Relaxed structures from a DFT study of interstitial H near the interface of amorphous HfO2 on amorphous InGaZnO4

They can include metastable forms and reference structures, such as a clean host or a free molecule. Learned potentials proposed many of the starting structures, and made any amorphous part.

A periodic cell (Ga20HHf40In20O160Zn20, charge -1), relaxed in r2SCAN:
261
Lattice="11 0 0 0 11 0 0 0 26.3517" pbc="T T T"
O 7.909 1.019 0.061
O 6.08 8.375 0.103
In 1.75 9.293 0.235
O 4.412 5.689 0.433
O 5.201 0.077 0.472
Ga 0.905 4.326 0.711
O 3.465 8.246 0.667
In 9.561 2.147 0.884
O 10.402 5.579 0.875
Zn 5.249 2.015 1
O 0.227 7.947 1.121
O 7.641 9.764 1.534
Zn 6.992 7.477 1.595
O 7.199 5.407 1.692
In 4.861 9.556 1.819
In 9.712 9.552 1.849
O 0.763 10.283 1.843
In 1.899 1.034 1.898
O 0.777 2.84 1.986
O 1.864 5.361 1.984
Zn 7.284 0.592 2.056
O 3.672 2.149 2.198
Ga 9.018 5.501 2.218
In 3.662 6.587 2.195
O 8.8 7.443 2.302
O 6.638 2.42 2.36
Ga 0.673 6.762 2.477
O 9.276 0.844 2.634
O 9.241 3.652 2.636
O 5.377 7.741 2.787
O 3.214 10.439 2.829
Zn 2.968 3.763 2.916
Zn 6.201 4.21 2.929
O 2.002 7.825 3.128
O 5.855 10.861 3.39
O 4.51 4.891 3.476
O 10.471 5.924 3.636
Ga 1.623 9.616 3.571
Zn 4.238 0.929 3.715
In 0.113 3.84 3.787
Zn 8.145 2.461 3.852
O 10.336 9.296 3.918
O 1.223 0.638 4.08
O 7.656 6.011 4.544
In 9.123 7.61 4.51
In 10.187 0.388 4.581
O 1.998 4.012 4.591
In 5.789 7.217 4.773
Ga 6.837 10.406 4.85
O 6.756 3.307 5.013
O 3.676 6.852 4.961
O 7.298 8.68 4.985
O 8.159 0.718 5.219
O 10.185 2.657 5.195
O 3.73 1.744 5.378
O 2.059 9.461 5.428
In 3.635 4.845 5.569
Ga 7.248 4.834 5.902
In 2.003 0.655 6.084
Zn 5.408 2.198 6.064
Ga 2.992 8.045 6.135
O 5.954 0.125 6.318
O 5.627 5.631 6.334
O 9.91 7.54 6.462
O 10.946 10.77 6.479
O 4.747 8.515 6.717
Zn 0.374 8.828 6.77
Ga 10.612 3.093 6.943
Ga 7.708 1.021 7.086
O 0.051 4.807 7.426
O 8.315 4.926 7.402
O 1.8 7.466 7.389
Ga 4.85 10.192 7.478
O 0.982 1.961 7.591
O 3.253 4.536 7.585
Ga 9.735 6.136 7.593
O 6.443 2.301 7.691
Zn 5.537 7.001 7.739
O 3.106 10.753 7.703
O 9.165 2.21 7.76
O 8.425 10.62 8.04
Zn 1.713 5.654 8.112
In 10.367 0.422 8.42
O 7.169 7.331 8.687
O 0.555 9.574 8.814
In 7.768 3.504 8.941
O 5.716 10.492 9.042
Zn 1.999 2.337 9.157
Ga 4.171 4.584 9.278
O 4.468 6.493 9.258
O 10.194 6.718 9.329
In 7.505 9.257 9.282
Ga 2.329 10.048 9.266
Zn 5.444 1.453 9.482
O 3.899 2.735 9.567
O 6.069 4.535 10.002
O 3.6 8.961 10.007
O 2.347 5.467 10.097
Ga 10.835 8.384 10.057
O 2.108 0.534 10.272
O 7.13 2.007 10.293
O 10.067 0.971 10.369
Ga 3.108 7.194 10.549
O 8.942 4.017 10.64
In 6.279 6.653 10.561
O 9.223 9.094 10.601
Ga 9.546 5.75 10.795
O 1.3 2.854 10.908
O 1.343 7.972 11.033
O 6.392 8.809 11.077
Ga 4.852 9.905 11.131
O 4.959 0.73 11.319
In 8.32 0.723 11.37
Zn 0.624 0.697 11.546
In 3.306 1.923 11.63
Ga 1.639 4.499 11.637
O 8.118 6.526 11.624
Zn 6.785 3.416 11.717
O 10.941 5.323 11.896
O 4.499 6.798 11.886
O 3.426 4.007 12.134
In 9.874 3.291 12.517
O 0.24 9.997 12.519
In 8.543 8.526 12.572
O 4.154 9.488 12.815
O 7.94 2.221 12.905
Ga 4.41 5.287 12.909
Ga 1.018 8.382 12.927
O 7.822 10.525 12.925
O 10.826 1.594 13.127
O 6.127 4.56 13.159
O 2.56 1.175 13.404
O 1.977 6.767 13.365
O 10.339 7.576 13.386
Zn 5.5 8.367 13.479
O 1.066 3.997 13.564
Zn 7.642 5.855 13.773
O 7.18 7.698 13.868
O 9.268 4.706 13.957
Zn 10.412 10.83 13.984
Hf 0.143 5.817 14.121
Zn 3.173 10.47 14.136
Hf 7.303 0.952 14.56
Hf 1.358 2.3 14.661
O 4.17 5.501 14.742
O 1.793 8.943 14.706
O 5.551 2.174 14.988
Hf 2.966 7.253 15.197
O 8.923 10.851 15.236
O 4.754 8.187 15.317
Hf 5.547 4.152 15.401
O 0.639 0.422 15.601
O 10.486 2.701 15.552
O 7.208 5.171 15.726
O 1.564 5.899 15.708
O 6.074 10.762 15.722
O 8.088 2.26 15.857
O 3.038 2.431 15.941
H 1.346 3.713 15.914
O 10.117 5.958 15.943
Hf 9.108 4.184 16.118
O 3.319 10.653 16.085
Hf 9.795 1.101 16.534
Hf 4.565 1.136 16.555
Hf 1.318 9.774 16.733
Hf 5.888 8.966 16.77
O 7.574 7.981 16.912
O 2.46 7.911 17.118
O 10.833 8.223 17.123
O 5.293 4.172 17.335
Hf 0.575 6.353 17.395
Hf 1.974 3.345 17.598
O 10.969 4.207 17.576
O 10.472 10.566 17.802
O 5.146 7.369 17.913
O 8.349 4.553 17.954
O 5.94 1.425 18.065
Hf 6.806 6.046 18.086
Hf 9.084 8.707 18.131
O 9.33 1.932 18.321
O 3.561 2.16 18.354
O 2.249 10.245 18.393
O 2.178 5.199 18.521
O 5.111 9.908 18.489
O 7.986 10.352 18.531
O 1.089 1.969 18.71
Hf 3.569 8.473 18.982
Hf 5.303 3.152 19.164
Hf 9.909 3.729 19.244
O 8.154 7.123 19.18
O 10.622 6.056 19.289
Hf 9.724 0.386 19.635
Hf 6.362 0.211 19.736
Hf 2.606 0.802 19.712
O 5.903 5.23 19.657
O 1.695 7.759 19.695
O 10.015 8.877 19.975
O 6.917 2.458 20.2
O 4.641 1.22 20.427
Hf 1.425 5.759 20.353
O 8.714 4.723 20.518
O 0.552 0.127 20.626
O 4.3 7.544 20.633
O 3.051 9.878 20.625
O 0.505 4.002 20.7
O 9.748 2.173 20.759
O 4.204 3.787 20.774
O 8.162 0.11 20.908
Hf 9.292 6.635 20.881
Hf 0.829 9.088 21.039
O 2.325 1.951 21.416
O 6.034 9.861 21.448
Hf 4.722 5.675 21.546
Hf 7.624 3.515 21.736
O 0.192 6.971 21.737
Hf 0.43 2.228 21.862
O 7.957 7.776 21.858
O 2.591 5.89 21.972
Hf 4.229 9.179 22.242
Hf 4.186 2.294 22.316
O 6.557 5.171 22.253
Hf 7.942 9.727 22.384
O 2.113 8.641 22.605
O 10.113 9.51 22.575
O 4.07 0.181 22.846
O 6.22 2.401 22.891
O 8.981 5.569 22.853
O 5.128 7.342 23.081
O 4.197 4.253 23.198
O 8.777 2.843 23.272
Hf 1.571 6.91 23.43
O 0.639 0.79 23.452
O 0.453 3.38 23.518
Hf 7.279 6.678 23.547
O 8.542 0.079 24.008
O 7.289 8.721 24.112
O 3.306 2.091 24.303
Hf 9.726 4.391 24.35
Hf 10.432 10.394 24.366
O 3.996 9.225 24.51
O 6.149 0.276 24.574
Hf 7.356 1.954 24.57
O 0.13 5.995 24.596
O 2.988 6.298 24.694
Hf 4.151 0.203 24.866
O 5.927 5.797 24.881
O 0.637 8.609 24.887
Hf 1.235 2.038 24.995
Hf 4.033 4.314 25.16
O 8.524 6.322 25.247
Hf 4.615 7.381 25.306
O 8.27 3.573 25.619
O 5.601 3.047 25.739
Hf 7.297 9.988 25.782
O 10.82 0.788 25.919
O 10.78 3.319 25.923
Hf 10.184 7.251 25.857
O 9.326 9.23 25.91
O 2.292 3.665 26.009
O 2.404 0.356 26.109
Zn 6.861 4.776 26.253

A periodic cell (Ga20HHf40In20O160Zn20, charge -1), relaxed in r2SCAN:
261
Lattice="11 0 0 0 11 0 0 0 26.3517" pbc="T T T"
O 7.921 1.035 0.068
O 6.088 8.393 0.111
In 1.761 9.307 0.24
O 4.42 5.702 0.443
O 5.216 0.086 0.474
Ga 0.91 4.338 0.719
O 3.474 8.26 0.672
In 9.571 2.155 0.893
O 10.409 5.59 0.876
Zn 5.26 2.024 1
O 0.238 7.956 1.127
O 7.651 9.773 1.54
Zn 6.998 7.481 1.592
O 7.207 5.414 1.688
In 4.872 9.563 1.82
O 0.769 10.291 1.848
In 1.906 1.04 1.899
In 9.719 9.559 1.85
O 0.79 2.848 1.994
O 1.871 5.372 1.989
Zn 7.293 0.599 2.06
O 3.681 2.151 2.196
Ga 9.025 5.505 2.214
In 3.667 6.597 2.201
O 8.805 7.446 2.301
O 6.646 2.423 2.366
Ga 0.678 6.77 2.482
O 9.284 0.852 2.64
O 9.247 3.658 2.635
O 5.385 7.745 2.787
O 3.221 10.444 2.828
Zn 2.967 3.769 2.899
Zn 6.209 4.213 2.913
O 2.009 7.832 3.132
O 5.86 10.862 3.389
O 4.52 4.881 3.468
O 10.477 5.928 3.638
Ga 1.631 9.621 3.571
Zn 4.246 0.935 3.713
In 0.113 3.841 3.793
Zn 8.157 2.458 3.857
O 10.338 9.29 3.918
O 1.227 0.632 4.085
O 7.662 5.995 4.541
In 9.125 7.604 4.506
In 10.19 0.377 4.582
O 2.002 4.003 4.581
In 5.795 7.199 4.765
Ga 6.839 10.39 4.843
O 3.682 6.831 4.944
O 6.768 3.283 5.029
O 7.299 8.664 4.984
O 8.161 0.696 5.217
O 10.175 2.643 5.186
O 3.732 1.742 5.379
O 2.066 9.45 5.427
In 3.646 4.82 5.553
Ga 7.255 4.819 5.899
In 2.01 0.643 6.082
Zn 5.412 2.183 6.065
Ga 2.993 8.022 6.114
O 5.952 0.105 6.312
O 5.628 5.609 6.322
O 9.908 7.52 6.46
O 10.951 10.743 6.474
O 4.746 8.495 6.703
Zn 0.379 8.8 6.762
Ga 10.598 3.065 6.938
Ga 7.704 0.995 7.078
O 0.053 4.779 7.397
O 8.317 4.9 7.403
O 1.807 7.432 7.37
Ga 4.853 10.168 7.469
O 0.971 1.938 7.58
O 3.251 4.492 7.563
Ga 9.741 6.107 7.579
O 6.433 2.263 7.704
Zn 5.526 6.98 7.721
O 3.113 10.741 7.698
O 9.155 2.178 7.753
O 8.419 10.582 8.016
Zn 1.716 5.617 8.087
In 10.36 0.381 8.405
O 7.157 7.298 8.675
O 0.562 9.528 8.803
In 7.756 3.472 8.939
O 5.711 10.455 9.043
Zn 1.968 2.294 9.157
Ga 4.161 4.544 9.249
O 4.453 6.456 9.226
Ga 2.334 10.013 9.245
O 10.227 6.677 9.312
In 7.513 9.221 9.263
Zn 5.441 1.415 9.47
O 3.88 2.692 9.56
O 6.043 4.487 9.981
O 3.602 8.924 9.986
O 2.349 5.409 10.084
Ga 10.852 8.344 10.056
O 2.082 0.485 10.261
O 7.127 1.968 10.299
O 10.056 0.905 10.351
In 6.267 6.61 10.536
Ga 3.101 7.154 10.524
O 9 3.97 10.572
O 9.223 9.022 10.572
Ga 9.568 5.709 10.766
O 1.282 2.792 10.919
O 1.35 7.925 11.05
O 6.419 8.788 11.074
Ga 4.86 9.861 11.114
O 4.959 0.695 11.326
In 8.321 0.691 11.389
Zn 0.589 0.578 11.55
In 3.284 1.872 11.593
Ga 1.629 4.443 11.626
O 8.109 6.444 11.581
Zn 6.662 3.314 11.721
O 4.485 6.752 11.839
O 10.948 5.268 11.889
O 3.389 3.945 12.177
In 9.799 3.275 12.469
In 8.508 8.421 12.523
O 0.171 9.925 12.537
O 4.158 9.433 12.788
O 7.821 2.162 12.925
Ga 4.421 5.24 12.872
Ga 0.974 8.325 12.95
O 8.017 10.475 12.983
O 10.598 1.495 13.075
O 6.1 4.492 13.133
O 2.433 1.01 13.277
O 1.939 6.699 13.41
O 10.309 7.488 13.362
Zn 5.442 8.274 13.504
O 1.008 3.883 13.583
Zn 7.586 5.772 13.757
O 7.136 7.629 13.828
O 9.266 4.663 13.937
Zn 10.083 10.68 13.904
Hf 0.154 5.737 14.122
Zn 3.148 10.36 14.11
Hf 1.183 2.062 14.478
Hf 7.24 1.009 14.639
O 4.26 5.658 14.655
O 1.772 8.871 14.705
O 5.401 2.287 15.149
Hf 2.938 7.191 15.234
O 4.68 8.247 15.347
O 8.758 10.862 15.36
O 0.463 0.278 15.466
Hf 5.431 4.257 15.579
O 10.62 2.753 15.679
O 7.22 5.189 15.676
O 5.952 10.823 15.738
O 8.116 2.321 15.829
O 1.622 5.713 15.774
O 2.537 2.333 15.919
O 10.158 5.972 15.915
O 3.216 10.686 16.027
Hf 9.075 4.244 16.116
Hf 9.79 1.119 16.537
Hf 4.446 1.157 16.587
H 3.717 4.271 16.601
Hf 1.285 9.79 16.719
Hf 5.861 8.982 16.784
O 7.552 8.009 16.958
O 2.386 7.897 17.132
O 10.793 8.256 17.123
Hf 0.601 6.401 17.412
Hf 2.028 3.479 17.533
O 5.797 4.272 17.533
O 0.089 4.273 17.56
O 10.505 10.64 17.807
O 5.125 7.386 17.922
O 8.488 4.682 17.958
O 5.89 1.42 18.056
Hf 6.818 6.083 18.174
Hf 9.074 8.754 18.157
O 9.389 1.99 18.316
O 3.589 2.265 18.281
O 2.256 10.336 18.361
O 5.093 9.922 18.488
O 7.986 10.419 18.53
O 2.212 5.307 18.585
O 1.169 2.18 18.835
Hf 3.546 8.509 19.005
Hf 5.338 3.187 19.193
Hf 10.013 3.77 19.236
O 8.209 7.196 19.24
O 10.651 6.096 19.296
Hf 6.359 0.239 19.733
Hf 9.729 0.419 19.659
Hf 2.596 0.887 19.713
O 1.674 7.838 19.718
O 5.921 5.352 19.788
O 10.036 9.053 19.966
O 6.927 2.469 20.199
O 4.621 1.26 20.407
Hf 1.452 5.825 20.382
O 8.738 4.722 20.497
O 0.576 0.214 20.632
O 4.283 7.604 20.65
O 3.034 9.934 20.625
O 9.762 2.22 20.763
O 4.232 3.821 20.793
O 0.501 4.091 20.778
O 8.16 0.153 20.924
Hf 9.316 6.614 20.911
Hf 0.833 9.168 21.064
O 6.044 9.881 21.437
O 2.348 1.995 21.457
Hf 4.752 5.715 21.58
Hf 7.667 3.527 21.74
O 0.196 7.037 21.755
Hf 0.448 2.276 21.869
O 8.003 7.791 21.883
O 2.614 5.943 22.002
Hf 4.23 9.213 22.239
Hf 4.205 2.328 22.33
O 6.587 5.167 22.303
Hf 7.954 9.748 22.383
O 2.126 8.692 22.623
O 10.13 9.558 22.579
O 4.093 0.211 22.848
O 6.249 2.415 22.888
O 9.006 5.565 22.85
O 5.152 7.364 23.081
O 4.213 4.277 23.217
O 8.81 2.851 23.278
Hf 1.581 6.958 23.446
O 0.645 0.819 23.46
O 0.477 3.405 23.545
Hf 7.3 6.694 23.559
O 8.551 0.101 24.016
O 7.297 8.748 24.116
O 3.323 2.112 24.32
Hf 9.749 4.404 24.361
Hf 10.442 10.422 24.378
O 4.014 9.245 24.509
O 6.162 0.299 24.579
Hf 7.377 1.968 24.568
O 0.143 6.018 24.602
O 2.995 6.329 24.71
Hf 4.166 0.222 24.869
O 5.94 5.829 24.897
O 0.645 8.631 24.894
Hf 1.251 2.055 25.004
Hf 4.039 4.335 25.177
O 8.541 6.338 25.244
Hf 4.627 7.402 25.31
O 8.281 3.589 25.616
O 5.611 3.071 25.75
Hf 7.305 10.007 25.787
O 10.837 0.802 25.934
O 10.788 3.327 25.936
Hf 10.195 7.27 25.861
O 9.335 9.247 25.915
O 2.301 3.682 26.023
O 2.417 0.366 26.114
Zn 6.864 4.779 26.251

A periodic cell (Ga20HHf40In20O160Zn20, net moment 1 μB), relaxed in r2SCAN:
261
Lattice="11 0 0 0 11 0 0 0 26.3517" pbc="T T T"
O 7.846 1.04 0.087
O 6 8.394 0.139
In 1.688 9.319 0.238
O 4.33 5.699 0.429
O 5.159 0.09 0.475
Ga 0.837 4.328 0.727
O 3.393 8.263 0.673
O 10.336 5.573 0.843
In 9.511 2.139 0.904
Zn 5.197 2.023 1.015
O 0.174 7.937 1.15
Zn 6.907 7.469 1.618
O 7.596 9.773 1.56
O 7.131 5.416 1.681
In 4.827 9.557 1.823
In 1.855 1.053 1.894
In 9.658 9.511 1.881
O 0.713 10.284 1.872
O 0.702 2.831 1.985
O 1.79 5.35 2.033
Zn 7.235 0.594 2.102
O 3.619 2.184 2.221
Ga 8.963 5.499 2.181
In 3.6 6.583 2.184
O 8.718 7.42 2.324
O 6.568 2.415 2.395
Ga 0.632 6.787 2.531
O 9.188 3.671 2.615
O 9.204 0.894 2.7
O 5.286 7.73 2.826
O 3.196 10.491 2.79
Zn 6.152 4.208 2.901
Zn 2.94 3.796 2.965
O 1.987 7.829 3.161
O 5.815 10.849 3.428
O 4.497 4.896 3.518
O 10.414 5.924 3.646
Ga 1.663 9.642 3.557
Zn 4.225 0.975 3.722
In 0.059 3.84 3.777
Zn 8.15 2.451 3.857
O 10.222 9.253 3.948
O 1.194 0.621 4.096
In 9.014 7.554 4.535
In 10.169 0.33 4.606
O 1.937 3.954 4.64
O 7.545 5.915 4.584
In 5.671 7.061 4.789
Ga 6.772 10.298 4.872
O 7.169 8.556 5.01
O 6.795 3.154 5.111
O 3.574 6.699 5.066
O 10.101 2.65 5.169
O 8.155 0.534 5.285
O 3.738 1.775 5.43
O 2.182 9.498 5.373
In 3.565 4.686 5.693
Ga 7.196 4.727 5.948
In 2.022 0.584 6.088
Zn 5.465 2.043 6.118
Ga 2.926 8.01 6.121
O 5.533 5.437 6.424
O 5.912 10.992 6.37
O 9.795 7.502 6.5
O 10.956 10.717 6.517
O 4.686 8.362 6.787
Zn 0.238 8.798 6.846
Ga 10.596 3.084 6.896
Ga 7.795 0.862 7.108
O 8.309 4.833 7.415
O 1.692 7.499 7.353
O 0.989 1.946 7.499
O 0.02 4.786 7.467
Ga 4.806 10.046 7.511
Ga 9.677 6.096 7.632
O 6.532 2.109 7.758
O 9.224 2.123 7.759
O 3.115 4.394 7.787
Zn 5.451 6.852 7.81
O 3.085 10.666 7.755
Zn 1.67 5.734 8.142
O 8.508 10.56 8.189
In 10.463 0.456 8.497
Zn 2.22 2.766 8.69
O 7.123 7.201 8.718
O 0.494 9.546 8.864
In 7.864 3.365 8.952
O 5.745 10.307 9.064
O 4.102 2.468 9.306
In 7.564 9.098 9.291
Ga 2.293 9.935 9.305
Zn 5.649 1.273 9.415
O 4.467 6.274 9.38
O 10.108 6.772 9.376
Ga 4.39 4.369 9.461
O 3.645 8.829 9.911
O 6.244 4.398 9.975
O 1.943 5.855 10.079
Ga 10.807 8.396 10.164
O 2.134 0.323 10.423
O 7.236 1.834 10.375
O 10.12 1.056 10.468
O 1.486 2.894 10.53
O 8.993 3.963 10.609
In 6.293 6.523 10.624
Ga 3.104 7.183 10.631
O 9.194 9.158 10.73
Ga 9.544 5.706 10.801
Ga 4.908 9.789 10.991
O 1.352 8.23 11.146
O 6.426 8.697 11.117
O 5.038 0.62 11.235
In 3.325 1.839 11.289
O 3.677 4.143 11.3
Ga 1.657 4.528 11.332
In 8.42 0.489 11.447
Zn 0.659 0.633 11.577
O 8.147 6.488 11.661
Zn 6.881 3.24 11.758
O 10.93 5.188 11.886
O 4.472 6.736 11.976
In 9.919 3.211 12.436
In 8.556 8.505 12.726
O 4.218 9.502 12.723
O 0.091 10.102 12.663
Ga 4.35 5.001 12.825
O 8.17 2.111 12.913
O 6.182 4.519 13.004
Ga 0.991 8.531 13.022
O 0.317 1.877 13.167
O 7.936 10.499 13.166
O 2.929 1.126 13.274
O 1.681 4.29 13.261
O 10.371 7.547 13.349
Zn 5.396 8.128 13.347
O 1.932 6.921 13.45
H 4.047 3.446 13.633
Zn 7.632 5.766 13.636
O 9.405 4.658 13.912
O 7.114 7.61 13.866
Hf 0.22 5.795 14.019
Zn 10.886 0.138 14.187
Zn 3.342 10.402 14.225
Hf 2.114 2.637 14.253
O 4.239 5.697 14.605
Hf 7.775 0.973 14.741
O 1.847 9.034 14.78
O 6.058 2.286 15.146
Hf 2.936 7.205 15.223
O 4.655 8.297 15.187
Hf 5.385 4.186 15.347
O 9.42 0.108 15.448
O 7.134 5.179 15.556
O 8.921 2.503 15.708
O 1.627 5.641 15.729
O 1.017 0.334 15.762
O 0.834 2.827 15.772
O 10.171 6.08 15.811
O 3.478 2.924 15.858
O 6.526 10.89 15.923
Hf 8.972 4.468 16.097
O 3.94 10.715 16.052
Hf 4.889 1.332 16.561
Hf 10.471 1.453 16.722
Hf 5.685 9.169 16.691
Hf 1.109 9.652 16.833
O 7.363 8.107 16.939
O 2.251 7.812 17.108
O 10.646 8.199 17.176
O 5.37 4.338 17.343
Hf 1.969 3.395 17.407
Hf 0.52 6.348 17.353
O 10.78 4.192 17.472
O 4.919 7.467 17.816
O 8.2 4.733 17.923
O 10.473 10.634 17.881
Hf 6.593 6.174 18.079
Hf 8.907 8.766 18.142
O 6.005 1.534 18.169
O 9.323 1.992 18.338
O 3.536 2.275 18.286
O 2.302 10.24 18.278
O 1.065 1.903 18.362
O 2.041 5.172 18.485
O 5.104 9.943 18.577
O 7.932 10.424 18.675
Hf 3.483 8.517 18.999
Hf 5.256 3.288 19.201
Hf 9.761 3.838 19.24
O 10.538 6.056 19.226
O 8.002 7.213 19.179
Hf 9.566 0.468 19.646
Hf 2.57 0.836 19.629
O 5.723 5.402 19.676
O 1.611 7.801 19.701
Hf 6.274 0.221 19.824
O 9.911 8.803 19.993
O 6.842 2.652 20.262
Hf 1.322 5.776 20.331
O 4.562 1.285 20.404
O 8.591 4.839 20.493
O 0.445 0.185 20.557
O 0.43 3.994 20.61
O 2.95 9.97 20.606
O 4.208 7.641 20.661
O 9.638 2.267 20.782
O 4.115 3.851 20.78
Hf 9.199 6.749 20.824
O 8.055 0.203 21.014
Hf 0.71 9.143 21.039
O 2.24 1.984 21.32
O 5.95 9.889 21.497
Hf 4.617 5.75 21.57
O 0.094 6.962 21.721
Hf 0.35 2.247 21.847
Hf 7.599 3.625 21.822
O 2.491 5.925 21.948
O 7.899 7.807 21.91
Hf 4.108 2.348 22.306
O 6.439 5.235 22.263
Hf 4.118 9.229 22.256
Hf 7.856 9.768 22.44
O 2.01 8.678 22.583
O 10.051 9.545 22.566
O 3.993 0.235 22.843
O 6.142 2.473 22.92
O 8.836 5.478 22.867
O 5.019 7.392 23.098
O 4.091 4.296 23.198
O 8.724 2.817 23.331
O 0.571 0.808 23.437
Hf 1.483 6.937 23.417
O 0.393 3.4 23.5
Hf 7.204 6.695 23.568
O 8.481 0.067 24.056
O 7.194 8.737 24.149
O 3.228 2.13 24.293
Hf 9.653 4.394 24.383
Hf 10.377 10.406 24.381
O 3.903 9.274 24.514
O 6.092 0.291 24.569
Hf 7.276 1.983 24.595
O 0.043 6.018 24.567
O 2.9 6.339 24.692
Hf 4.095 0.247 24.868
O 5.841 5.829 24.886
O 0.577 8.624 24.897
Hf 1.168 2.056 24.983
Hf 3.949 4.335 25.16
O 8.462 6.36 25.246
Hf 4.53 7.418 25.303
O 8.185 3.605 25.645
O 5.514 3.061 25.748
Hf 7.239 10.01 25.809
O 10.773 0.782 25.922
O 10.715 3.307 25.926
Hf 10.129 7.263 25.864
O 9.27 9.233 25.933
O 2.214 3.688 26.012
O 2.351 0.391 26.118
Zn 6.765 4.795 26.25
